Relaxed structures from a DFT study of randomly placed Al vacancies in Al3Nb (I4/mmm); D022 structure, 12.0 per 100 lattice sites, or 16% of the Al sites

They can include metastable forms, forms that only their symmetry keeps from distorting, and reference structures, such as a clean host or a free molecule. Many lattices were held, and may come from another functional. Learned potentials proposed many of the starting structures, and made any amorphous part.

A periodic cell (121 Al and 48 Nb atoms), relaxed in PBEsol with the lattice free:
169
Lattice="-7.2328 7.6485 -8.7248 3.621 11.4347 8.6881 10.9212 3.8498 -8.7638" pbc="T T T"
Al 1.926 11.557 -15.284
Nb 5.618 9.701 -13.176
Nb 1.935 9.671 -13.14
Al 3.803 11.579 -13.111
Nb 1.925 13.425 -13.051
Nb 5.755 13.389 -13.143
Al 3.817 15.251 -13.052
Al 1.871 7.545 -10.967
Al 0.076 9.672 -11.03
Al 5.992 15.157 -10.991
Al 3.844 9.454 -10.946
Al 8.097 10.275 -10.92
Al 5.667 11.44 -10.948
Al 1.998 11.545 -10.929
Al 2.016 15.243 -10.864
Al 4.126 17.027 -10.866
Al 3.958 13.422 -10.842
Al 5.868 9.297 -9.021
Al -1.785 9.686 -8.978
Nb -0.021 7.753 -8.939
Al 2.05 17.187 -8.875
Nb 4.085 19.019 -8.945
Nb 7.229 19.349 -8.885
Al 8.886 6.061 -8.788
Nb -3.516 7.689 -8.81
Al 1.863 9.63 -8.832
Nb 3.889 11.373 -8.754
Nb 0.075 11.606 -8.837
Nb 0.082 15.282 -8.821
Nb 10.915 4.014 -8.722
Nb 3.612 7.688 -8.722
Al -5.37 9.622 -8.685
Nb 7.466 11.667 -8.697
Al 2.075 13.424 -8.687
Nb 7.69 14.592 -8.725
Nb 3.96 15.294 -8.697
Al 5.998 16.979 -8.653
Nb 5.642 5.959 -8.518
Al 8.608 9.09 -8.388
Al -0.245 9.486 -6.755
Al 4.118 13.255 -6.751
Al 2.065 19.032 -6.769
Al -3.331 9.586 -6.654
Al -1.695 11.693 -6.737
Al 0.197 13.586 -6.68
Al 0.247 17.054 -6.67
Al 3.78 21.011 -6.718
Al 5.494 3.872 -6.63
Al -3.614 5.718 -6.579
Al 3.533 5.832 -6.609
Al 10.767 5.996 -6.608
Al 1.563 7.612 -6.642
Al -5.343 7.778 -6.564
Al 3.523 9.55 -6.571
Al 5.733 11.046 -6.566
Al 1.705 11.412 -6.64
Al 10.491 13.31 -6.605
Al 5.64 18.869 -6.609
Al 8.921 19.044 -6.606
Al 7.33 21.092 -6.609
Al 7.49 5.906 -6.489
Al 5.505 7.908 -6.541
Al 10.726 9.287 -6.499
Al -5.301 11.442 -6.532
Al 5.704 15.386 -6.51
Al 7.281 13.229 -6.373
Al 8.814 15.435 -6.389
Al 8.852 11.093 -6.313
Al -3.191 7.75 -4.65
Nb 5.48 5.868 -4.563
Al 3.715 19.228 -4.559
Nb 5.456 2.027 -4.489
Al 3.564 3.964 -4.499
Nb 1.589 5.829 -4.476
Al -0.443 7.681 -4.514
Al 7.4 7.82 -4.489
Nb 1.451 9.54 -4.459
Nb -1.626 10.219 -4.466
Al 3.3 11.613 -4.464
Al -3.52 15.253 -4.504
Nb -1.635 17.116 -4.487
Nb 1.983 17.243 -4.51
Al 0.014 3.733 -4.393
Al 7.3 3.912 -4.381
Nb -1.864 5.477 -4.405
Al 3.458 7.686 -4.433
Nb -5.323 13.303 -4.446
Nb -1.668 13.267 -4.445
Al 0.362 15.084 -4.375
Nb 5.259 17.077 -4.416
Nb 5.305 9.554 -4.32
Nb 5.42 13.273 -4.311
Al 10.85 15.221 -4.347
Nb 9.003 17.14 -4.284
Al 10.781 19.03 -4.303
Al 7.277 19.094 -4.32
Nb 9.064 13.284 -4.249
Nb 3.331 14.996 -4.157
Al 7.202 15.246 -4.18
Al 7.253 11.357 -4.111
Nb 9.279 9.626 -4.005
Al 11.064 11.461 -4.018
Al 1.844 19.189 -2.387
Al 3.544 1.965 -2.284
Al 5.258 4.075 -2.314
Al 7.266 5.846 -2.27
Al 5.168 7.593 -2.266
Al -3.155 9.278 -2.327
Al -3.821 13.781 -2.302
Al 10.844 17.166 -2.258
Al -1.781 18.891 -2.281
Al 0.146 1.934 -2.196
Al -1.793 3.791 -2.24
Al 1.93 4.11 -2.248
Al -0.157 5.809 -2.214
Al 1.799 7.549 -2.241
Al 7.218 9.422 -2.162
Al 3.275 9.726 -2.245
Al 5.366 11.393 -2.159
Al -1.945 11.691 -2.229
Al 5.391 15.251 -2.214
Al 12.829 15.299 -2.241
Al -1.772 15.431 -2.249
Al 0.309 17.024 -2.219
Al 3.45 17.097 -2.232
Al -0.347 9.434 -2.105
Al 3.373 13.137 -2.13
Al 7.299 13.325 -2.105
Al 0.066 13.43 -2.136
Al 10.836 13.372 -2.106
Al 9.009 15.338 -2.102
Al 5.37 5.842 -0.163
Al 12.741 13.557 -0.163
Nb 3.499 15.1 -0.206
Nb 0.002 3.863 -0.079
Al 5.435 9.533 -0.061
Nb 7.339 11.392 -0.103
Al 5.268 17.165 -0.051
Al -1.783 17.282 -0.077
Nb 3.608 3.908 -0.042
Al 1.686 5.847 -0.016
Nb -0.585 7.496 0.04
Nb 3.497 7.737 0.01
Al 1.475 9.492 -0.031
Nb 3.532 11.373 0.022
Al 1.636 13.205 0.043
Al 5.474 13.307 -0.039
Nb -0.092 15.227 0.022
Nb 10.928 15.348 -0.039
Nb 7.231 15.38 -0.032
Nb -0.382 11.434 0.059
Al -2.183 13.357 0.058
Al 1.913 17.186 0.239
Al 7.313 13.372 2.001
Al 5.233 15.33 2.047
Al 3.595 5.807 2.108
Al 5.504 7.662 2.088
Al 3.549 9.514 2.135
Al 5.519 11.36 2.085
Al 3.595 13.223 2.114
Al 1.889 15.224 2.129
Al 1.573 7.609 2.197
Al 1.629 11.328 2.189
Al -0.126 13.362 2.222
Al 7.341 11.454 4.177
Nb 5.469 13.32 4.233
Nb 1.837 9.509 4.381
Al 3.675 11.364 4.353
Nb 1.766 13.295 4.354

A periodic cell (121 Al and 48 Nb atoms), relaxed in PBEsol with the lattice free:
169
Lattice="13.1463 -1.8494 -4.3512 -1.8455 5.5345 -12.9424 5.6681 13.1099 4.3834" pbc="T T T"
Al 7.806 5.267 -15.081
Al 11.135 5.44 -15.092
Al 9.385 7.415 -15.076
Al 3.846 7.183 -13.193
Al 11.272 3.725 -12.959
Al 11.362 7.472 -12.975
Nb 5.661 9.206 -13.043
Nb 9.38 9.344 -13.013
Nb 13.252 9.301 -12.958
Nb 1.816 5.511 -12.948
Al 11.326 11.148 -12.922
Al 15.067 11.151 -12.896
Nb 13.201 13.035 -12.93
Al 15.047 14.958 -12.93
Al 7.63 3.676 -12.812
Nb 9.435 5.651 -12.79
Nb 5.797 5.487 -12.683
Al 7.555 7.45 -12.711
Al 7.449 9.537 -10.901
Al 11.216 1.798 -10.785
Al 9.411 3.744 -10.76
Al -0.005 5.573 -10.755
Al 11.304 5.608 -10.763
Al 5.318 7.568 -10.844
Al 9.712 7.846 -10.755
Al 4.687 10.194 -10.775
Al 9.595 11.108 -10.761
Al 13.051 11.06 -10.752
Al 15.052 13 -10.765
Al 11.358 13.134 -10.785
Al 7.343 13.193 -10.784
Al 16.783 15.067 -10.754
Al 11.215 16.992 -10.755
Al 12.971 7.652 -10.721
Al 0.114 9.165 -10.683
Al 15.021 9.285 -10.732
Al 2.011 11.101 -10.713
Al 4.105 12.995 -10.711
Al 9.45 14.907 -10.732
Al 13.31 15.119 -10.749
Al 2.18 7.094 -10.599
Al 5.435 1.995 -8.89
Nb 7.337 3.833 -8.88
Nb 3.637 3.95 -8.885
Al 5.392 5.846 -8.767
Nb 7.433 7.418 -8.823
Al 9.326 1.871 -8.679
Nb -0.006 3.695 -8.627
Nb 11.273 3.735 -8.634
Al 13.136 5.637 -8.602
Nb 0.143 7.392 -8.578
Nb 15.061 7.5 -8.564
Nb 3.832 8.224 -8.62
Nb 11.271 11.198 -8.564
Nb 15.051 11.189 -8.583
Al 13.157 13.058 -8.647
Nb 7.525 14.878 -8.573
Nb 15.091 14.893 -8.55
Nb 11.351 14.998 -8.584
Al 5.644 16.703 -8.613
Al 9.441 16.833 -8.564
Al 9.342 5.559 -8.519
Nb 11.18 7.481 -8.497
Al 13.136 9.34 -8.518
Nb 9.12 9.471 -8.482
Nb 3.685 11.044 -8.518
Al 5.825 12.755 -8.532
Al 16.931 13.06 -8.535
Nb 3.788 14.816 -8.524
Al 6.219 9.904 -8.23
Al 5.436 3.39 -6.571
Al 9.219 3.579 -6.572
Al 2.042 3.669 -6.556
Al 7.319 5.435 -6.593
Al 3.77 5.708 -6.58
Al 11.268 1.881 -6.508
Al 13.3 3.615 -6.484
Al 0.094 5.57 -6.489
Al 1.916 7.718 -6.501
Al 9.362 11.264 -6.491
Al 11.273 13.086 -6.498
Al 9.396 14.956 -6.547
Al 7.459 16.802 -6.478
Al 13.121 7.388 -6.421
Al 5.844 7.62 -6.446
Al 8.91 7.59 -6.409
Al 11.263 9.375 -6.441
Al 15.02 9.36 -6.376
Al 16.815 11.325 -6.358
Al 3.901 12.878 -6.387
Al 7.448 13.138 -6.402
Al 13.309 14.777 -6.429
Al 5.559 14.939 -6.391
Al 3.997 9.564 -6.26
Al 13.357 11.427 -6.315
Al 7.446 0.026 -4.523
Al 11.238 3.796 -4.5
Al 11.244 -0.083 -4.396
Al 7.478 3.64 -4.407
Al 3.706 3.686 -4.368
Nb 5.615 5.528 -4.372
Nb 9.303 5.589 -4.428
Nb 1.925 5.653 -4.383
Al 11.237 7.404 -4.398
Al 7.488 11.165 -4.406
Nb 9.368 13.034 -4.396
Nb 1.864 1.824 -4.325
Nb 9.413 1.82 -4.305
Nb 13.064 1.866 -4.263
Al 0.072 3.757 -4.323
Nb 13.221 5.573 -4.294
Al 3.825 7.477 -4.348
Al 15.058 7.51 -4.254
Nb 13.113 9.332 -4.282
Nb 9.407 9.351 -4.326
Al 11.3 11.241 -4.304
Al 7.629 15.03 -4.25
Nb 5.563 1.818 -4.193
Nb 5.684 9.317 -4.18
Nb 5.711 13.118 -4.209
Nb 16.983 13.163 -4.244
Nb 12.978 13.271 -4.162
Al 3.837 11.223 -4.128
Al 7.536 5.571 -2.258
Al 5.684 3.64 -2.181
Al 9.349 3.702 -2.186
Al 13.173 3.723 -2.168
Al 11.246 5.587 -2.168
Al 5.638 7.405 -2.192
Al 9.389 7.434 -2.214
Al 7.551 9.306 -2.159
Al 15.025 9.408 -2.164
Al 9.429 11.239 -2.151
Al 13.077 11.277 -2.168
Al 16.969 11.257 -2.182
Al 15.01 13.129 -2.183
Al 7.614 1.576 -2.125
Al 0.144 2.008 -2.131
Al 3.536 2.065 -2.099
Al 3.626 5.349 -2.142
Al 15.07 5.593 -2.146
Al 1.936 7.428 -2.111
Al 13.156 7.488 -2.106
Al 3.823 9.333 -2.062
Al 11.281 9.331 -2.105
Al 5.715 11.288 -2.072
Al 7.711 13.225 -2.112
Al 11.032 13.459 -2.141
Al 5.698 14.965 -2.078
Al 5.683 5.576 -0.199
Nb 7.607 7.352 -0.07
Al 1.95 5.449 0.045
Nb 3.791 7.426 0.039
Al 9.398 9.331 -0.002
Nb 7.548 11.234 0.013
Nb 11.267 11.235 0.003
Nb 14.958 11.251 -0.033
Al 1.887 1.935 0.082
Nb 11.21 7.407 0.05
Al 5.748 9.267 0.103
Nb 3.835 11.179 0.076
Al 5.637 13.095 0.07
Nb 3.951 3.635 0.202
Al 9.414 13.092 0.165
Al 3.836 9.287 2.232
Al 5.754 11.107 2.22
Al 9.341 11.141 2.196
Al 7.531 13.093 2.224
Nb 5.702 13.107 4.347

A periodic cell (121 Al and 48 Nb atoms), relaxed in PBEsol with the lattice free:
169
Lattice="-1.8894 -12.7471 -4.4393 13.0504 -1.8399 -4.2964 5.6911 -5.4141 13.1398" pbc="T T T"
Al 9.194 -14.238 -6.682
Al 10.811 -9.631 -6.617
Nb 10.136 -11.897 -4.817
Al 11.421 -14.188 -4.613
Al 7.244 -14.069 -4.579
Nb 12.999 -16.298 -4.461
Nb 2.075 -12.653 -4.535
Nb 4.897 -12.487 -4.451
Al 12.226 -10.014 -4.399
Nb 9.324 -9.422 -4.292
Nb 9.333 -5.514 -4.303
Nb 13.009 -5.418 -4.307
Al 11.117 -3.52 -4.347
Al 7.447 -11.439 -4.211
Nb 5.717 -9.355 -4.16
Al 7.552 -7.445 -4.171
Nb 2.747 -10.273 -3.067
Al 12.426 -7.733 -2.613
Al 9.348 -13.915 -2.547
Al 13.118 -14.476 -2.442
Al 5.367 -14.31 -2.364
Al 0.296 -12.466 -2.358
Al -0.558 -9.872 -2.354
Al 11.041 -16.149 -2.34
Al 11.944 -12.041 -2.317
Al 9.563 -7.459 -2.164
Al 11.253 -5.381 -2.175
Al 9.318 -3.541 -2.173
Al 13.073 -3.385 -2.207
Al 9.526 -11.116 -2.064
Al 5.502 -11.028 -2.122
Al 7.564 -9.283 -2.058
Al 5.483 -7.553 -2.061
Al 3.528 -5.753 -2.068
Al 7.522 -5.575 -2.099
Al 5.481 -3.804 -2.106
Al 7.276 -1.9 -2.145
Al -0.096 -5.861 -2.039
Al 3.226 -12.597 -1.929
Nb 1.809 -8.148 -1.63
Al 13.214 -9.484 -0.521
Al 9.367 -15.804 -0.301
Nb 7.107 -14.342 -0.215
Nb 0.583 -10.725 -0.197
Nb 3.279 -10.369 -0.157
Al 12.997 -16.3 -0.102
Nb 3.614 -14.542 -0.089
Nb 11.725 -14.036 -0.133
Nb 11.189 -3.174 -0.092
Al 5.265 -12.464 0.046
Al 9.478 -9.225 0.045
Nb 11.339 -7.457 -0.022
Al 1.59 -5.743 0.035
Al 5.658 -5.46 0.049
Nb 3.582 -3.8 0.049
Nb 7.501 -3.56 0.007
Al 1.87 -1.696 -0.017
Al 9.317 -13.087 0.122
Nb 7.609 -11.086 0.084
Al 5.716 -9.218 0.132
Nb 3.797 -7.331 0.138
Nb 7.607 -7.299 0.088
Al 9.553 -5.36 0.095
Al 12.874 -5.309 0.094
Al 13.782 -12.046 0.25
Nb 11.209 -11.252 0.239
Nb 14.725 -7.289 0.155
Al 1.46 -8.293 1.226
Al 10.891 -15.937 1.866
Al 1.814 -14.523 2.006
Al 14.823 -16.367 2.088
Al 7.733 -16.044 2.06
Al 5.464 -14.56 2.066
Al 13.51 -14.046 2.125
Al 7.425 -12.945 2.096
Al 3.626 -12.602 2.084
Al 9.414 -3.325 2.096
Al 3.646 -1.936 2.105
Al 12.729 -17.993 2.187
Al 1.804 -10.759 2.167
Al 3.896 -9.059 2.227
Al 7.629 -9.026 2.245
Al 9.618 -7.126 2.237
Al 7.63 -5.408 2.235
Al 14.776 -5.38 2.212
Al 1.611 -3.733 2.179
Al 5.556 -3.694 2.154
Al 9.334 -11.035 2.277
Al 5.777 -10.918 2.254
Al 11.222 -9.215 2.321
Al 14.679 -9.214 2.269
Al 5.718 -7.242 2.321
Al 12.809 -7.111 2.288
Al 3.49 -5.651 2.313
Al 11.055 -13.177 2.412
Al 12.851 -11.235 2.602
Nb 12.334 -15.864 4.146
Al 3.669 -14.529 4.222
Nb 1.834 -12.651 4.157
Nb 5.464 -12.647 4.244
Nb 16.787 -19.664 4.327
Nb 9.488 -16.379 4.273
Nb 5.639 -16.293 4.273
Al 7.401 -3.654 4.302
Al 3.624 -3.643 4.31
Al 14.843 -14.811 4.413
Al 7.6 -14.322 4.431
Al 3.534 -10.617 4.363
Nb 5.856 -9.281 4.448
Nb 16.728 -9.172 4.427
Nb 5.51 -5.524 4.42
Nb 16.698 -5.439 4.392
Nb 12.896 -5.251 4.397
Nb 9.544 -5.189 4.385
Al 7.804 -11.389 4.51
Al 14.925 -11.178 4.468
Nb 12.977 -9.256 4.491
Nb 9.237 -9.092 4.459
Nb 3.578 -7.583 4.537
Al 11.162 -7.255 4.483
Al 14.762 -7.271 4.453
Al 14.502 -17.757 4.587
Nb 12.963 -13.024 4.639
Nb 16.887 -13.013 4.597
Nb 10.79 -11.302 4.679
Al 10.25 -13.949 4.762
Al 12.07 -17.705 6.12
Al 9.301 -18.223 6.323
Al 3.746 -16.297 6.344
Al 7.561 -16.276 6.335
Al 5.55 -14.286 6.383
Al 3.477 -12.463 6.462
Al 5.65 -7.342 6.54
Al 3.594 -5.501 6.53
Al 7.57 -5.385 6.474
Al 5.529 -3.674 6.508
Al 14.9 -9.115 6.639
Al 9.441 -7.194 6.58
Al 16.662 -7.104 6.638
Al 13.194 -15.095 6.743
Al 5.918 -11.362 6.705
Al 13.067 -11.054 6.69
Al 16.847 -11.049 6.725
Al 3.813 -9.415 6.731
Al 7.533 -9.187 6.673
Al 11.084 -9.226 6.651
Al 12.859 -7.176 6.654
Al 14.968 -12.922 6.756
Al 10.229 -15.741 6.855
Al 9.14 -11.339 6.898
Al 11.308 -13.057 6.95
Al 5.981 -16.097 8.44
Nb 3.761 -14.665 8.528
Al 9.411 -5.425 8.588
Al 5.581 -5.44 8.679
Al 5.625 -9.207 8.826
Al 13.065 -9.154 8.811
Nb 11.159 -7.377 8.841
Nb 7.472 -7.277 8.761
Nb 14.795 -7.126 8.773
Nb 11.185 -11.119 8.875
Al 9.308 -9.209 8.88
Al 9.162 -13.21 9.048
Nb 7.488 -11.073 8.961
Al 5.938 -13.218 9.067
Al 5.577 -7.196 10.93
Al 7.546 -5.385 10.87
Al 7.414 -9.179 11.037
Al 9.354 -7.33 10.987
